Relaxed surfaces of Ta3S6Pd2Hg6 (P321)

Miller indices refer to the conventional cell with roughly a = 5.8 Å, c = 11.8 Å. A slab's termination, or an adsorbate's site, needn't be the most stable one. Unless it was free, the lattice is the bulk crystal's, which may come from another functional.

A (0001) slab (6 Hg, 2 Pd, 6 S and 3 Ta atoms), relaxed in r2SCAN with the first 7 atoms held:
17
Lattice="5.7705 0 0 -2.8852 4.9974 0 0 0 24.3895" pbc="T T F"
S 0 0 10.577
S 2.885 1.666 10.569
S 0 3.332 10.629
Pd 0 3.332 13.153
Hg 1.442 0.845 13.505
Hg 4.317 0.826 13.505
Hg 2.896 3.326 13.505
S 0 0 7.49
S 2.885 1.666 7.494
S 0 3.332 7.508
Ta -0.96 1.665 9.029
Ta 1.923 3.334 9.029
Ta -0.963 4.996 9.029
Pd 2.885 1.666 16.099
Hg -0.002 1.678 16.5
Hg -1.431 4.16 16.5
Hg 1.433 4.156 16.5

A (0001) slab (6 Hg, 2 Pd, 6 S and 3 Ta atoms), relaxed in r2SCAN with the first 9 atoms held:
17
Lattice="5.7705 0 0 -2.8852 4.9974 0 0 0 23.8306" pbc="T T F"
S 2.885 1.666 10.326
S 0 0 10.378
S 0 3.332 10.386
Ta 1.928 0 11.915
Ta -0.964 1.67 11.915
Ta 1.921 3.328 11.915
S 2.885 1.666 13.444
S 0 0 13.452
S 0 3.332 13.505
Hg 0.013 1.666 7.445
Hg -1.449 4.153 7.445
Hg 1.436 4.176 7.445
Pd 2.885 1.666 7.856
Pd 0 3.332 15.975
Hg 1.436 0.845 16.386
Hg 4.321 0.821 16.386
Hg 2.899 3.331 16.386
